Relaxed structures: Pnma Ni2Si(001) on C2/m BaBiO3(111)

3 cells of Ni2Si(001) on 1 of BaBiO3(111), with [1-10] along [1-10]; the film is strained by +1.9% and −3.8% in the plane and +1.4% along its normal. The learned potential PET-MAD placed the film on the substrate, for up to three pairs of terminations. DFT then relaxed up to 6 Å on each side of the interface, with the rest of the substrate held and the rest of the film rigid, and the same atoms of each slab alone.

The strained slab of Pnma Ni2Si(001) alone (48 Ni and 24 Si atoms), relaxed in r2SCAN+rVV10:
72
Lattice="6.1297 0 0 0.0374 8.7178 0 0 0 26.88" pbc="T T F"
Si 5.589 2.576 6.844
Si 1.514 5.483 6.844
Si 3.571 8.389 6.844
Ni 1.47 1.144 7.156
Ni 3.526 4.05 7.156
Ni 5.582 6.956 7.156
Ni 3.827 1.646 7.977
Ni 5.883 4.552 7.977
Ni 1.809 7.458 7.977
Si 6.018 0.086 8.297
Si 1.944 2.991 8.298
Si 4 5.897 8.298
Ni 6.04 2.252 9.085
Ni 1.967 5.158 9.084
Ni 4.022 8.064 9.084
Ni 1.96 0.792 9.648
Ni 4.015 3.697 9.648
Ni 6.071 6.603 9.648
Si 4.037 1.498 10.285
Si 6.093 4.404 10.284
Si 2.019 7.31 10.284
Ni 5.898 0.167 10.635
Ni 1.824 3.073 10.636
Ni 3.88 5.979 10.636
Ni 5.568 2.595 11.554
Ni 1.494 5.501 11.554
Ni 3.55 8.407 11.554
Si 1.283 1.275 11.909
Si 3.339 4.181 11.91
Si 5.394 7.087 11.909
Ni 3.362 1.983 12.564
Ni 5.418 4.889 12.564
Ni 1.344 7.795 12.564
Ni 5.399 0.528 13.172
Ni 1.325 3.434 13.172
Ni 3.381 6.34 13.172
Si 5.386 2.717 13.838
Si 1.312 5.623 13.838
Si 3.368 8.529 13.838
Ni 1.472 1.154 14.197
Ni 3.528 4.059 14.197
Ni 5.584 6.965 14.197
Ni 3.81 1.659 15.072
Ni 5.865 4.565 15.072
Ni 1.791 7.471 15.072
Si 6.026 0.088 15.437
Si 1.952 2.994 15.437
Si 4.007 5.9 15.437
Ni 5.996 2.289 16.102
Ni 1.922 5.195 16.102
Ni 3.977 8.101 16.102
Ni 1.906 0.836 16.696
Ni 3.962 3.742 16.696
Ni 6.017 6.648 16.696
Si 3.989 1.539 17.354
Si 6.044 4.445 17.354
Si 1.97 7.351 17.354
Ni 5.837 0.217 17.685
Ni 1.763 3.123 17.685
Ni 3.819 6.029 17.685
Ni 5.503 2.647 18.61
Ni 1.429 5.552 18.61
Ni 3.485 8.458 18.61
Si 1.194 1.346 19.186
Si 3.249 4.252 19.186
Si 5.305 7.158 19.186
Ni 3.304 2.03 19.475
Ni 5.359 4.936 19.475
Ni 1.285 7.842 19.475
Ni 5.298 0.605 19.981
Ni 1.224 3.51 19.981
Ni 3.279 6.416 19.981

The interface (16 Ba, 16 Bi, 48 Ni, 48 O and 24 Si atoms), relaxed in r2SCAN+rVV10:
152
Lattice="6.1297 0 0 0.0374 8.7178 0 0 0 51.84" pbc="T T F"
O 1.384 8.537 6.742
O 5.198 4.206 6.796
Bi 3.339 4.167 7.63
Ba 0.077 1.999 7.7
O 3.271 1.897 7.83
Ba 0.174 6.297 7.788
Bi 3.009 8.537 7.936
O 3.076 6.429 7.992
O 4.96 8.492 8.727
O 1.153 3.945 9.196
O 4.202 4.19 9.619
O 1.972 8.65 9.716
O 0.086 6.284 10.625
Bi 6.025 4.185 10.813
Ba 2.962 6.267 10.844
Bi 6.055 8.528 10.839
Ba 2.96 2.105 10.851
O 5.798 2.1 11.058
O 1.617 4.171 12.061
O 4.225 8.228 12.202
O 4.783 4.508 12.527
O 1.262 8.565 12.668
O 3.197 1.941 13.646
Ba 6.014 1.996 13.877
Bi 2.973 4.204 13.903
Ba 6.062 6.412 13.929
Bi 2.992 8.563 13.903
O 2.749 6.466 14.16
O 4.723 8.56 15.138
O 1.164 3.9 15.279
O 1.721 0.18 15.604
O 4.33 4.237 15.745
O 0.173 6.331 16.723
Ba 3.001 2.084 17.007
Bi 6.06 4.235 16.98
Ba 2.99 6.386 16.954
Bi 6.079 8.594 16.98
O 5.818 2.139 17.238
O 1.661 4.233 18.215
O 4.269 8.29 18.357
O 4.827 4.57 18.682
O 1.306 8.627 18.823
O 3.241 2.003 19.8
Ba 6.058 2.058 20.032
Bi 3.017 4.266 20.058
Ba 6.106 6.474 20.084
Bi 3.036 8.625 20.058
O 2.793 6.528 20.315
O 4.767 8.622 21.293
O 1.208 3.962 21.434
O 1.765 0.242 21.759
O 4.374 4.299 21.9
O 0.217 6.393 22.878
Bi 6.104 4.297 23.135
Ba 3.034 6.447 23.109
Bi 6.123 8.656 23.135
Ba 3.045 2.146 23.161
O 5.862 2.201 23.392
O 1.705 4.295 24.37
O 4.314 8.351 24.511
O 4.871 4.632 24.836
O 1.35 8.689 24.978
O 3.331 2.118 25.857
Ba 0.066 6.566 26.054
Ba 6.095 2.156 26.197
Bi 3.085 4.277 26.187
Bi 3.088 8.697 26.22
O 2.736 6.464 26.44
O 1.405 3.832 27.97
O 4.912 0.52 28.118
O 4.493 4.127 28.065
O 1.738 0.206 28.377
O 6.073 6.547 28.709
Ba 3.147 6.546 29.003
Ba 3.189 2.119 29.278
Bi 6.127 4.483 29.369
Bi 0.117 8.54 29.569
O 5.761 2.265 30.926
O 1.903 5.36 31.011
O 3.786 8.208 30.979
Ni 1.048 1.431 32.12
Ni 3.158 4.3 32.091
Ni 5.213 7.257 32.075
Si 2.975 0.07 32.29
Si 5.068 2.911 32.277
Si 1.024 5.887 32.303
Ni 5.266 5.001 33.128
Ni 3.177 2.107 33.172
Ni 1.171 7.921 33.201
Ni 5.198 0.664 33.637
Ni 1.127 3.572 33.588
Ni 3.204 6.475 33.638
Si 1.137 1.389 34.347
Si 3.195 4.286 34.323
Si 5.266 7.181 34.316
Ni 3.051 0.021 34.668
Ni 5.111 2.921 34.663
Ni 1.047 5.815 34.669
Ni 2.722 2.45 35.59
Ni 4.785 5.341 35.573
Ni 0.696 8.255 35.596
Si 4.578 1.117 35.917
Si 0.515 4.013 35.908
Si 2.557 6.933 35.916
Ni 0.514 1.833 36.612
Ni 2.576 4.742 36.607
Ni 4.623 7.639 36.601
Ni 2.559 0.374 37.213
Ni 4.615 3.28 37.211
Ni 0.54 6.182 37.211
Si 2.543 2.564 37.867
Si 4.598 5.47 37.867
Si 0.524 8.376 37.867
Ni 4.759 1.001 38.225
Ni 0.685 3.907 38.225
Ni 2.74 6.812 38.225
Ni 0.97 1.512 39.117
Ni 3.026 4.417 39.117
Ni 5.082 7.323 39.117
Si 5.243 2.854 39.474
Si 1.168 5.76 39.474
Si 3.224 8.666 39.474
Ni 3.174 2.136 40.138
Ni 5.23 5.042 40.138
Ni 1.156 7.948 40.138
Ni 5.216 0.68 40.709
Ni 1.142 3.586 40.709
Ni 3.198 6.492 40.709
Si 1.132 1.409 41.435
Si 3.188 4.315 41.435
Si 5.243 7.221 41.435
Ni 3.02 0.06 41.743
Ni 5.076 2.966 41.743
Ni 1.002 5.872 41.743
Ni 2.726 2.458 42.632
Ni 4.782 5.364 42.632
Ni 0.708 8.27 42.632
Si 4.657 1.082 42.965
Si 0.583 3.988 42.965
Si 2.639 6.894 42.965
Ni 0.595 1.793 43.834
Ni 2.651 4.699 43.834
Ni 4.707 7.605 43.834
Ni 2.604 0.361 44.186
Ni 4.66 3.266 44.186
Ni 0.586 6.172 44.186
Si 2.613 2.539 44.959
Si 4.669 5.445 44.959
Si 0.595 8.351 44.959
Ni 4.775 0.999 45.154
Ni 0.7 3.905 45.154
Ni 2.756 6.811 45.154

The strained slab of Pnma Ni2Si(001) alone (48 Ni and 24 Si atoms), relaxed in r2SCAN+rVV10:
72
Lattice="6.1297 0 0 0.0374 8.7178 0 0 0 26.88" pbc="T T F"
Ni 0.929 1.528 6.935
Ni 2.984 4.436 6.934
Ni 5.039 7.339 6.935
Si 5.171 2.88 7.157
Si 1.096 5.787 7.157
Si 3.151 8.692 7.158
Ni 3.109 2.163 7.877
Ni 5.164 5.067 7.877
Ni 1.09 7.973 7.877
Ni 5.114 0.732 8.257
Ni 1.04 3.638 8.257
Ni 3.096 6.544 8.261
Si 1.09 1.418 9.122
Si 3.147 4.321 9.122
Si 5.202 7.229 9.122
Ni 3.013 0.044 9.479
Ni 5.07 2.949 9.479
Ni 0.994 5.856 9.479
Ni 2.705 2.453 10.342
Ni 4.759 5.36 10.341
Ni 0.685 8.266 10.342
Si 4.57 1.121 10.698
Si 0.494 4.029 10.698
Si 2.55 6.934 10.698
Ni 0.501 1.841 11.365
Ni 2.557 4.746 11.364
Ni 4.612 7.652 11.365
Ni 2.54 0.384 11.989
Ni 4.595 3.29 11.988
Ni 0.521 6.196 11.988
Si 2.534 2.567 12.638
Si 4.59 5.473 12.638
Si 0.516 8.379 12.638
Ni 4.751 1.004 12.997
Ni 0.677 3.909 12.997
Ni 2.732 6.815 12.997
Ni 0.962 1.514 13.889
Ni 3.018 4.42 13.889
Ni 5.074 7.326 13.889
Si 5.234 2.857 14.246
Si 1.16 5.763 14.246
Si 3.216 8.669 14.246
Ni 3.166 2.139 14.91
Ni 5.222 5.045 14.91
Ni 1.148 7.951 14.91
Ni 5.208 0.683 15.48
Ni 1.134 3.589 15.48
Ni 3.19 6.495 15.48
Si 1.124 1.412 16.206
Si 3.18 4.318 16.206
Si 5.235 7.224 16.206
Ni 3.012 0.063 16.514
Ni 5.068 2.969 16.514
Ni 0.994 5.875 16.514
Ni 2.718 2.461 17.404
Ni 4.774 5.367 17.404
Ni 0.7 8.273 17.404
Si 4.649 1.085 17.737
Si 0.575 3.991 17.737
Si 2.631 6.896 17.737
Ni 0.587 1.796 18.606
Ni 2.643 4.702 18.606
Ni 4.699 7.608 18.606
Ni 2.596 0.363 18.958
Ni 4.651 3.269 18.958
Ni 0.577 6.175 18.958
Si 2.605 2.542 19.731
Si 4.661 5.448 19.731
Si 0.587 8.354 19.731
Ni 4.766 1.002 19.926
Ni 0.692 3.908 19.926
Ni 2.748 6.814 19.926

The interface (16 Ba, 16 Bi, 48 Ni, 48 O and 24 Si atoms), relaxed in r2SCAN+rVV10:
152
Lattice="6.1297 0 0 0.0374 8.7178 0 0 0 51.84" pbc="T T F"
O 1.427 4.092 6.53
O 4.74 4.223 6.725
Ba 6.054 2.254 7.648
Bi 3.014 4.151 7.748
Ba 0.032 6.036 7.759
Bi 3.045 8.529 7.811
O 3.19 2.045 8.056
O 2.83 6.242 8.135
O 4.965 8.451 8.598
O 1.217 3.911 9.252
O 4.282 4.214 9.623
O 1.943 8.624 9.59
O 0.09 6.272 10.62
Ba 2.95 2.059 10.832
Ba 2.949 6.283 10.836
Bi 6.07 8.513 10.769
Bi 6.023 4.182 10.861
O 5.821 2.095 11.036
O 1.617 4.171 12.067
O 4.225 8.228 12.208
O 4.783 4.508 12.533
O 1.262 8.565 12.674
O 3.197 1.941 13.652
Ba 6.014 1.996 13.883
Bi 2.973 4.204 13.909
Ba 6.062 6.412 13.935
Bi 2.992 8.563 13.909
O 2.749 6.466 14.166
O 4.723 8.56 15.144
O 1.164 3.9 15.285
O 1.721 0.18 15.61
O 4.33 4.237 15.752
O 0.173 6.331 16.729
Ba 3.001 2.084 17.013
Bi 6.06 4.235 16.986
Ba 2.99 6.386 16.96
Bi 6.079 8.594 16.986
O 5.818 2.139 17.244
O 1.661 4.233 18.221
O 4.269 8.29 18.363
O 4.827 4.57 18.688
O 1.306 8.627 18.829
O 3.241 2.003 19.806
Ba 6.058 2.058 20.038
Bi 3.017 4.266 20.064
Ba 6.106 6.474 20.09
Bi 3.036 8.625 20.064
O 2.793 6.528 20.321
O 4.767 8.622 21.299
O 1.208 3.962 21.44
O 1.765 0.242 21.765
O 4.374 4.299 21.906
O 0.217 6.393 22.884
Bi 6.104 4.297 23.141
Ba 3.034 6.447 23.115
Bi 6.123 8.656 23.141
Ba 3.045 2.146 23.167
O 5.862 2.201 23.399
O 1.705 4.295 24.376
O 4.314 8.351 24.517
O 4.871 4.632 24.842
O 1.35 8.689 24.984
O 3.391 2.123 25.922
Ba 0.063 6.578 26.083
Ba 6.123 2.1 26.21
Bi 3.085 4.286 26.195
Bi 3.068 8.694 26.229
O 2.719 6.452 26.424
O 1.391 0.45 28.049
O 1.277 3.792 27.971
O 4.58 0.131 28.31
O 4.406 4.316 28.267
O 0.383 6.525 28.735
Ba 3.077 6.599 29.001
Ba 3.029 2.092 29.279
Bi 6.124 4.527 29.449
Bi 0.107 8.507 29.534
O 4.873 6.886 31.016
O 4.939 2.554 31.08
O 2.883 8.58 31.104
Si 3.951 7.795 32.061
Si 1.854 4.949 32.214
Si 5.855 1.902 32.252
Ni 1.634 0.659 32.496
Ni 3.682 3.529 32.484
Ni 6.008 6.248 32.496
Ni 1.33 3.042 33.343
Ni 5.477 0.034 33.39
Ni 3.503 5.936 33.392
Si 3.172 1.722 33.749
Si 5.299 4.528 33.727
Si 1.276 7.495 33.711
Ni 3.315 8.223 34.349
Ni 5.268 2.368 34.422
Ni 1.215 5.314 34.424
Ni 1.202 0.945 35.036
Ni 3.237 3.855 35.007
Ni 5.334 6.755 35.046
Si 1.158 3.155 35.646
Si 5.252 0.231 35.676
Si 3.246 6.057 35.661
Ni 3.405 1.557 36.031
Ni 5.436 4.473 36.035
Ni 1.398 7.373 36.021
Ni 5.774 2.052 36.918
Ni 1.703 4.952 36.909
Ni 3.749 7.865 36.917
Si 1.868 0.466 37.287
Si 3.915 3.373 37.281
Si 5.992 6.276 37.29
Ni 1.845 2.666 37.935
Ni 3.901 5.572 37.935
Ni 5.957 8.478 37.935
Ni 3.882 1.215 38.544
Ni 5.938 4.121 38.544
Ni 1.864 7.027 38.544
Si 5.951 1.932 39.21
Si 1.877 4.838 39.21
Si 3.933 7.744 39.21
Ni 1.679 0.589 39.569
Ni 3.735 3.495 39.569
Ni 5.791 6.401 39.569
Ni 5.472 0.084 40.443
Ni 1.398 2.99 40.443
Ni 3.454 5.896 40.443
Si 3.256 1.655 40.808
Si 5.311 4.561 40.808
Si 1.237 7.467 40.808
Ni 5.341 2.36 41.474
Ni 1.267 5.266 41.474
Ni 3.323 8.171 41.474
Ni 1.246 0.907 42.068
Ni 3.302 3.813 42.068
Ni 5.357 6.719 42.068
Si 5.293 0.204 42.725
Si 1.219 3.11 42.725
Si 3.274 6.016 42.725
Ni 3.444 1.526 43.056
Ni 5.5 4.431 43.056
Ni 1.426 7.337 43.056
Ni 5.834 2.002 43.981
Ni 1.76 4.908 43.981
Ni 3.816 7.814 43.981
Si 1.958 0.397 44.557
Si 4.014 3.302 44.557
Si 6.069 6.208 44.557
Ni 1.904 2.619 44.847
Ni 3.959 5.525 44.847
Ni 6.015 8.431 44.847
Ni 3.984 1.139 45.352
Ni 6.04 4.044 45.352
Ni 1.966 6.95 45.352
